Relaxed surfaces of Si2AlP (I-42d)

Miller indices refer to the conventional cell with roughly a = 5.5 Å, c = 10.8 Å. A slab's termination, or an adsorbate's site, needn't be the most stable one. Unless it was free, the lattice is the bulk crystal's, which may come from another functional.

A (112) slab (8 Al, 8 P and 16 Si atoms), relaxed in r2SCAN with the first 16 atoms held:
32
Lattice="6.6733 0 0 0 7.8297 0 0 0 24.2929" pbc="T T F"
Si 6.669 3.83 10.13
Si 3.332 5.958 10.13
Si 6.569 0.085 10.269
Si 3.232 1.872 10.269
P 4.377 0 10.992
P 1.04 1.957 10.992
Al 4.377 3.915 10.992
Al 1.04 5.872 10.992
Si 1.036 2.043 13.301
Si 4.372 7.744 13.301
Si 4.272 4 13.439
Si 0.936 5.787 13.439
Al 2.08 0 14.163
Al 5.417 1.957 14.163
P 2.08 3.915 14.163
P 5.417 5.872 14.163
Si 2.628 5.211 6.4
P 0.378 5.082 6.894
Si 5.888 6.836 7.33
Al 3.71 3.244 7.46
Al 0.371 1.032 7.904
Si 6.124 3.299 7.92
Si 2.828 1.02 7.995
P 3.646 6.647 7.953
Si 2.114 3.742 16.491
Si 5.452 6.062 16.49
Si 1.828 0.215 16.641
Si 5.158 1.767 16.638
Al 6.386 3.811 16.873
Al 3.044 5.994 16.86
P 6.379 0.032 17.498
P 3.043 1.947 17.511

A (001) slab (12 Al, 12 P and 24 Si atoms), relaxed in r2SCAN:
48
Lattice="5.5365 0 0 0 11.0729 0 0 0 30.1329" pbc="T T F"
Si 0.387 4.104 6.806
Si 4.43 5.844 7.745
Al 2.16 5.215 8.177
P 5.489 7.877 8.253
P 5.204 2.499 8.479
Al 3.52 0.69 8.745
Si 4.398 9.531 9.51
Si 1.328 1.483 9.632
Si 4.279 4.258 9.664
Si 1.325 6.907 9.737
P 0.168 10.973 10.917
Al 2.85 8.325 10.993
Al 2.732 2.924 11.053
P 0.056 5.539 11.105
Si 4.248 1.247 12.202
Si 4.198 6.812 12.394
Si 1.458 9.762 12.377
Si 1.355 4.288 12.499
P 2.852 0.001 13.645
Al 5.528 2.721 13.727
Al 0.062 8.301 13.746
P 2.786 5.565 13.755
Si 1.564 1.352 15.006
Si 4.051 4.152 15.066
Si 1.564 6.953 15.127
Si 4.09 9.689 15.066
Al 0.062 0.004 16.387
P 2.786 2.74 16.378
Al 5.528 5.583 16.405
P 2.852 8.304 16.488
Si 1.355 4.017 17.634
Si 4.198 1.493 17.739
Si 1.458 9.615 17.756
Si 4.248 7.058 17.931
P 0.056 2.766 19.028
Al 2.732 5.38 19.08
Al 2.85 11.053 19.14
P 0.168 8.405 19.215
Si 1.325 1.398 20.396
Si 4.279 4.047 20.468
Si 1.328 6.822 20.501
Si 4.398 9.847 20.623
Al 3.52 7.615 21.387
P 5.204 5.806 21.654
P 5.489 0.428 21.88
Al 2.16 3.089 21.956
Si 4.43 2.461 22.388
Si 0.387 4.201 23.327

A (116) slab (14 Al, 14 P and 28 Si atoms), relaxed in r2SCAN with the first 24 atoms held:
56
Lattice="7.8297 0 0 0 12.9284 0 0 0 24.1837" pbc="T T F"
P 1.957 1.61 10.233
Al 5.872 1.61 10.233
P 0 8.075 10.233
Al 3.915 8.075 10.233
Si 5.787 4.031 10.606
Si 4 10.495 10.606
Si 2.043 3.876 10.678
Si 7.744 10.34 10.678
Al 0 4.518 11.869
P 3.915 4.518 11.869
Al 1.957 10.982 11.869
P 5.872 10.982 11.869
Si 1.872 0.474 12.243
Si 0.085 6.939 12.243
Si 5.958 0.32 12.314
Si 3.83 6.784 12.314
P 0 0.962 13.506
Al 3.915 0.962 13.506
P 1.957 7.426 13.506
Al 5.872 7.426 13.506
Si 4 3.382 13.879
Si 5.787 9.846 13.879
Si 7.744 3.227 13.951
Si 2.043 9.691 13.951
P 0.646 2.384 6.931
P 1.311 8.848 6.931
Si 4.08 4.897 6.959
Si 5.707 11.361 6.959
Al 3.032 2.723 7.432
Al 6.755 9.188 7.432
Si 0.169 4.237 8.05
Si 1.788 10.701 8.05
P 5.841 5.024 8.526
P 3.946 11.488 8.526
Al 2.252 5.38 8.596
Al 7.535 11.844 8.596
Si 0.122 1.392 8.904
Si 1.835 7.856 8.904
Si 3.818 0.895 8.959
Si 5.969 7.359 8.959
Al 1.895 4 15.134
Al 0.063 10.465 15.134
P 5.847 3.782 15.172
P 3.94 10.246 15.172
Si 5.916 6.041 15.56
Si 1.679 6.396 15.582
Si 3.872 12.505 15.56
Si 0.278 12.861 15.582
Al 5.899 0.568 16.416
Al 3.888 7.032 16.416
Si 3.005 2.381 16.523
Si 6.782 8.845 16.523
P 2.142 0.315 16.86
P 7.646 6.78 16.86
Si 5.203 2.738 17.166
Si 4.584 9.202 17.166

A (101) slab (12 Al, 12 P and 24 Si atoms), relaxed in r2SCAN with the first 22 atoms held:
48
Lattice="6.6733 0 0 -2.08 10.0753 0 0 0 28.7029" pbc="T T F"
P 4.377 4.089 11.272
P 0 9.127 11.272
Si 0.936 0.962 11.888
Si 3.232 6 11.888
P 5.417 0.573 12.504
P 1.04 5.611 12.504
Si 4.372 2.57 13.012
Si -0.004 7.608 13.012
Al 2.08 2.094 13.735
Al 4.377 7.132 13.735
Si 1.036 4.224 14.351
Si 3.332 9.261 14.351
Al 5.417 3.615 14.967
Al 1.04 8.653 14.967
Si 1.976 0.62 15.691
Si 4.272 5.658 15.691
P 6.457 0.099 16.199
P 2.08 5.136 16.199
Si 5.312 2.009 16.815
Si 0.936 7.047 16.815
P 3.12 1.62 17.431
P -1.257 6.658 17.431
P -0.692 9.289 7.59
Si 1.602 8.971 7.75
P 3.937 5.212 7.8
Si 1.948 6.621 8.102
Si 0.425 0.974 8.584
Al 4.626 1.056 8.709
Al -0.498 5.982 8.793
Si 3.585 3.406 9.198
Si -1.179 8.217 9.506
Al 1.331 2.684 9.988
Al 3.139 7.614 10.057
Si 2.163 9.72 10.737
Si -0.106 4.557 10.767
Si 2.106 3.624 17.935
Si 4.332 8.648 17.915
Al -0.235 3.367 18.643
Al 2.092 8.061 18.777
Si 3.056 0.3 19.383
Si 5.461 5.575 19.459
Al 3.468 4.02 19.929
Al -1.368 9.733 19.929
Si 5.913 1.601 20.115
Si 3.089 6.392 20.403
P 3.876 1.845 20.915
Si 5.033 7.537 21.034
P 0.135 6.267 21.086
